Relaxed structures: P-6m2 WN(10-12) on I4mm Pb2ZrTiO6(110) [perovskite (100)]

2 cells of WN(10-12) on 1 of Pb2ZrTiO6(110), with [1-210] along [1-11]; the film is strained by +2.8% and −0.3% in the plane and −1.0% along its normal. The learned potential PET-MAD placed the film on the substrate, for up to three pairs of terminations. DFT then relaxed up to 6 Å on each side of the interface, with the rest of the substrate held and the rest of the film rigid, and the same atoms of each slab alone.

The strained slab of P-6m2 WN(10-12) alone (20 N and 20 W atoms), relaxed in r2SCAN+rVV10:
40
Lattice="5.7721 0 0 -0.1768 5.7694 0 0 0 25.6" pbc="T T F"
W 0.05 2.975 7.076
W 2.936 2.975 7.076
N 1.496 4.558 7.71
N 4.382 4.558 7.71
W 1.643 0.83 8.089
W 4.529 0.83 8.089
N 0.166 2.187 8.919
N 3.051 2.187 8.919
W 0.041 4.481 9.295
W 2.927 4.481 9.295
N 1.646 0.114 10.183
N 4.532 0.114 10.183
W 1.586 2.265 10.56
W 4.472 2.265 10.56
N 0.077 3.739 11.356
N 2.963 3.739 11.356
W 0.175 0.163 11.801
W 3.061 0.163 11.801
N 1.569 1.597 12.616
N 4.455 1.597 12.616
W 1.493 3.766 13.023
W 4.379 3.766 13.023
N 0.003 5.219 13.833
N 2.889 5.219 13.833
W 0.107 1.653 14.242
W 2.993 1.653 14.242
N 1.502 3.091 15.101
N 4.388 3.091 15.101
W 1.438 5.218 15.44
W 4.324 5.218 15.44
N 0.133 0.89 16.193
N 3.019 0.89 16.193
W 0.052 3.134 16.775
W 2.938 3.134 16.775
N 1.467 4.545 17.397
N 4.353 4.545 17.397
W 1.558 0.899 17.818
W 4.444 0.899 17.818
N 0.104 2.012 18.535
N 2.99 2.012 18.535

The interface (20 N, 30 O, 10 Pb, 5 Ti, 20 W and 5 Zr atoms), relaxed in r2SCAN+rVV10:
90
Lattice="5.7721 0 0 -0.1768 5.7694 0 0 0 44.8" pbc="T T F"
O 0.216 2.483 6.577
O 0.097 5.491 6.642
O 3.113 5.479 6.585
O 3.178 2.519 6.664
Zr 1.514 4.131 6.66
Ti 4.5 1.241 6.761
Pb 4.305 4.229 8.428
Pb 1.519 1.359 8.453
O 4.66 1.079 8.556
O 1.671 3.965 8.608
Zr 4.483 1.246 10.637
O 0.354 2.541 10.626
O 3.076 2.59 10.588
Ti 1.515 4.126 10.628
O 3.079 5.32 10.622
O 0.221 5.396 10.612
Pb 1.448 1.395 12.612
O 1.716 3.934 12.553
Pb 4.246 4.279 12.612
O 4.691 1.049 12.671
Ti 4.495 1.239 14.621
O 0.276 2.449 14.621
O 3.178 2.515 14.621
Zr 1.508 4.136 14.621
O 3.156 5.418 14.621
O 0.105 5.496 14.621
O 4.691 1.049 16.572
Pb 1.448 1.395 16.631
Pb 4.246 4.279 16.631
O 1.716 3.934 16.689
Zr 4.482 1.251 18.64
O 0.358 2.534 18.64
O 3.08 2.611 18.64
Ti 1.52 4.124 18.64
O 3.074 5.334 18.64
O 0.204 5.4 18.64
O 1.772 3.996 20.627
Pb 4.279 4.244 20.581
O 4.343 0.992 20.701
Pb 1.733 1.39 20.747
O 0.051 2.577 22.394
O 0.008 5.543 22.467
Ti 4.668 1.147 22.573
O 2.889 2.446 22.733
Zr 1.465 4.098 22.677
O 2.896 5.58 22.859
O 4.838 1.178 24.543
Pb 2.283 1.21 24.64
O 1.155 4.034 24.869
Pb 3.869 4.036 25.197
W 5.359 1.171 26.329
W 0.464 3.989 26.591
N 1.82 2.604 27.559
N 1.766 5.365 27.585
W 3.907 2.611 27.819
W 3.832 5.393 27.834
N 5.406 1.117 28.616
N 5.276 4.004 28.624
W 1.75 1.107 28.962
W 1.692 3.985 29.123
N 3.144 2.549 29.911
N 3.061 5.436 29.938
W 5.301 2.524 30.272
W 5.213 5.461 30.271
N 1.016 1.111 31.069
N 0.85 3.997 31.081
W 3.167 1.108 31.509
W 3.173 3.965 31.536
N 4.61 2.538 32.337
N 4.521 5.423 32.337
W 1.008 2.528 32.745
W 0.92 5.413 32.745
N 2.506 1.084 33.555
N 2.418 3.969 33.555
W 4.71 1.078 33.964
W 4.622 3.963 33.964
N 0.333 2.517 34.823
N 0.245 5.402 34.823
W 2.461 2.518 35.162
W 2.372 5.403 35.162
N 3.947 1.081 35.914
N 3.859 3.965 35.914
W 0.42 1.069 36.496
W 0.332 3.953 36.496
N 1.788 2.527 37.118
N 1.699 5.412 37.118
W 3.913 2.505 37.539
W 3.824 5.39 37.539
N 5.069 1.087 38.257
N 4.981 3.971 38.257
